Relaxed structures: Ibam SiSe2(100) on Pnma K2SO4(100)

1 cell of SiSe2(100) on 1 of K2SO4(100), with [001] along [010]; the film is strained by +2.9% and −3.0% in the plane and −0.5% along its normal. The learned potential PET-MAD placed the film on the substrate, for up to three pairs of terminations. DFT then relaxed up to 6 Å on each side of the interface, with the rest of the substrate held and the rest of the film rigid, and the same atoms of each slab alone.

The interface (20 K, 40 O, 10 S, 24 Se and 12 Si atoms), relaxed in r2SCAN+rVV10:
106
Lattice="5.6761 0 0 0 9.9218 0 0 0 50.4" pbc="T T F"
K 4.249 3.037 6.541
O 4.268 5.693 6.892
O 0.194 1.548 7.885
O 2.623 1.56 7.895
K 4.257 8.81 7.907
O 1.417 9.376 7.994
S 1.409 0.87 8.418
S 4.258 5.687 8.369
O 4.255 4.269 8.856
O 3.048 6.364 8.893
O 5.46 6.365 8.908
K 1.418 4.14 9.194
O 1.403 0.972 9.9
K 4.256 1.955 10.181
K 1.421 7.962 10.305
O 4.256 9.091 10.557
K 4.257 5.862 11.563
O 0.206 3.483 11.765
O 2.627 3.475 11.765
O 1.423 5.569 11.791
S 4.257 9.126 12.036
S 1.419 4.166 12.287
O 4.257 0.606 12.527
O 3.049 8.445 12.556
O 5.465 8.445 12.556
K 1.419 0.895 12.754
O 1.419 4.128 13.76
K 4.257 2.959 13.916
K 1.419 6.963 14.095
O 4.257 5.793 14.251
K 4.257 9.027 15.258
O 0.211 1.477 15.456
O 2.627 1.477 15.456
O 1.419 9.316 15.484
S 4.257 5.756 15.725
S 1.419 0.795 15.974
O 4.257 4.355 16.215
O 3.049 6.438 16.243
O 5.465 6.438 16.243
K 1.419 4.066 16.441
O 1.419 0.832 17.448
K 4.257 2.002 17.604
K 1.419 7.92 17.783
O 4.257 9.089 17.939
K 4.257 5.856 18.945
O 0.211 3.484 19.143
O 2.627 3.484 19.143
O 1.419 5.567 19.172
S 4.253 9.128 19.415
S 1.419 4.165 19.658
O 4.247 0.612 19.907
O 3.042 8.44 19.932
O 5.467 8.449 19.937
K 1.42 0.891 20.143
O 1.419 4.127 21.135
K 4.277 2.98 21.416
K 1.399 6.92 21.546
O 4.217 5.986 21.797
K 4.277 9.08 22.539
O 0.263 1.361 22.741
O 1.478 9.199 22.922
O 2.666 1.384 22.95
S 4.229 5.858 23.281
S 1.423 0.699 23.383
K 1.53 3.837 23.668
O 4.42 4.444 23.669
O 2.929 6.353 23.818
O 5.333 6.698 23.822
O 1.287 0.723 24.855
K 1.415 7.929 25.269
Se 3.619 2.132 26.354
Se 0.782 4.644 26.656
Si 2.215 3.249 27.742
Si 5.018 3.254 27.731
Se 0.774 1.919 28.897
Se 3.62 4.427 29.09
Se 0.766 7.064 29.38
Se 3.603 9.512 29.357
Si 2.185 8.299 30.661
Si 5.022 8.299 30.66
Se 3.603 7.091 31.957
Se 0.765 9.501 31.958
Se 3.604 2.133 32.343
Se 0.763 4.547 32.345
Si 2.183 3.339 33.644
Si 5.023 3.337 33.644
Se 0.765 2.131 34.945
Se 3.603 4.54 34.947
Se 0.766 7.094 35.331
Se 3.602 9.508 35.334
Si 2.185 8.298 36.632
Si 5.021 8.3 36.632
Se 3.603 7.091 37.933
Se 0.765 9.501 37.935
Se 3.604 2.133 38.32
Se 0.763 4.547 38.322
Si 2.186 3.34 39.61
Si 5.023 3.338 39.612
Se 0.768 2.121 40.899
Se 3.604 4.56 40.898
Se 0.764 7.036 41.332
Se 3.6 9.543 41.322
Si 2.182 8.296 42.582
Si 5.021 8.295 42.58
Se 0.763 9.537 43.845
Se 3.602 7.065 43.854

The strained slab of Ibam SiSe2(100) alone (24 Se and 12 Si atoms), relaxed in r2SCAN+rVV10:
36
Lattice="5.6761 0 0 0 9.9218 0 0 0 30.72" pbc="T T F"
Se 3.598 2.122 6.643
Se 0.759 4.586 6.652
Si 2.179 3.35 7.919
Si 5.018 3.348 7.921
Se 0.762 2.095 9.175
Se 3.599 4.591 9.186
Se 0.76 7.096 9.598
Se 3.598 9.538 9.602
Si 2.179 8.316 10.887
Si 5.018 8.315 10.887
Se 3.598 7.109 12.179
Se 0.76 9.519 12.181
Se 3.599 2.151 12.566
Se 0.758 4.566 12.568
Si 2.178 3.357 13.867
Si 5.018 3.355 13.867
Se 0.76 2.149 15.168
Se 3.598 4.558 15.169
Se 0.761 7.112 15.554
Se 3.596 9.526 15.557
Si 2.18 8.316 16.855
Si 5.016 8.318 16.855
Se 3.598 7.109 18.156
Se 0.76 9.519 18.158
Se 3.599 2.151 18.543
Se 0.758 4.566 18.545
Si 2.181 3.358 19.833
Si 5.018 3.356 19.835
Se 0.762 2.139 21.122
Se 3.599 4.578 21.121
Se 3.595 9.561 21.545
Se 0.759 7.054 21.555
Si 2.176 8.314 22.805
Si 5.016 8.313 22.803
Se 3.597 7.083 24.077
Se 0.758 9.555 24.067

The interface (20 K, 40 O, 10 S, 24 Se and 12 Si atoms), relaxed in r2SCAN+rVV10:
106
Lattice="5.6761 0 0 0 9.9218 0 0 0 50.4" pbc="T T F"
K 1.416 6.907 6.942
O 4.25 6.529 6.958
K 4.255 9.183 7.986
O 0.205 1.419 8.15
O 4.252 4.368 8.143
O 1.412 9.233 8.119
O 2.629 1.413 8.159
S 4.253 5.831 8.282
S 1.414 0.725 8.633
O 3.036 6.262 9.029
O 5.475 6.259 9.023
K 1.42 3.888 9.053
O 1.407 0.703 10.121
K 4.26 2.004 10.203
K 1.419 7.905 10.483
O 4.256 9.077 10.602
K 4.258 5.894 11.621
O 0.206 3.488 11.797
O 2.627 3.48 11.796
O 1.423 5.571 11.849
S 4.257 9.128 12.076
S 1.419 4.166 12.329
O 4.257 0.606 12.57
O 3.049 8.445 12.598
O 5.465 8.445 12.598
K 1.419 0.895 12.796
O 1.419 4.128 13.802
K 4.257 2.959 13.958
K 1.419 6.963 14.138
O 4.257 5.793 14.294
K 4.257 9.027 15.3
O 0.211 1.477 15.498
O 2.627 1.477 15.498
O 1.419 9.316 15.526
S 4.257 5.756 15.767
S 1.419 0.795 16.017
O 4.257 4.355 16.257
O 3.049 6.438 16.286
O 5.465 6.438 16.286
K 1.419 4.066 16.483
O 1.419 0.832 17.49
K 4.257 2.002 17.646
K 1.419 7.92 17.825
O 4.257 9.089 17.981
K 4.257 5.856 18.988
O 0.211 3.484 19.186
O 2.627 3.484 19.186
O 1.419 5.567 19.214
S 4.258 9.148 19.46
S 1.419 4.167 19.705
O 4.26 0.636 19.929
O 3.046 8.473 19.995
O 5.469 8.47 19.994
K 1.421 0.94 20.2
O 1.417 4.119 21.18
K 4.259 2.929 21.326
O 4.239 5.656 21.624
K 1.427 6.989 21.558
K 4.263 8.94 22.724
O 0.204 1.386 22.853
O 2.644 1.385 22.857
S 4.252 5.7 23.108
O 1.422 9.327 23.527
S 1.423 0.878 23.556
O 3.041 6.394 23.588
O 5.468 6.4 23.565
K 1.419 4.129 23.747
O 4.261 4.301 23.65
O 1.421 1.43 24.939
K 4.262 2.122 25.014
Se 1.373 6.666 26.109
Se 4.21 9.017 26.165
Si 2.771 7.817 27.44
Si 5.647 7.815 27.438
Se 4.209 6.574 28.695
Se 1.37 9.087 28.704
Se 4.185 1.657 28.971
Se 1.347 4.109 28.972
Si 2.762 2.883 30.263
Si 5.606 2.884 30.263
Se 1.345 1.674 31.561
Se 4.183 4.083 31.562
Se 1.346 6.637 31.947
Se 4.181 9.052 31.949
Si 2.765 7.841 33.248
Si 5.601 7.843 33.248
Se 4.183 6.635 34.549
Se 1.345 9.044 34.551
Se 4.184 1.676 34.935
Se 1.343 4.091 34.938
Si 2.763 2.882 36.236
Si 5.603 2.88 36.236
Se 1.345 1.674 37.537
Se 4.183 4.083 37.539
Se 1.346 6.637 37.924
Se 4.181 9.052 37.926
Si 2.765 7.842 39.216
Si 5.604 7.844 39.214
Se 4.186 6.625 40.503
Se 1.346 9.064 40.502
Se 4.182 1.619 40.936
Se 1.342 4.126 40.926
Si 2.763 2.877 42.184
Si 5.599 2.878 42.186
Se 4.181 4.119 43.449
Se 1.344 1.647 43.458
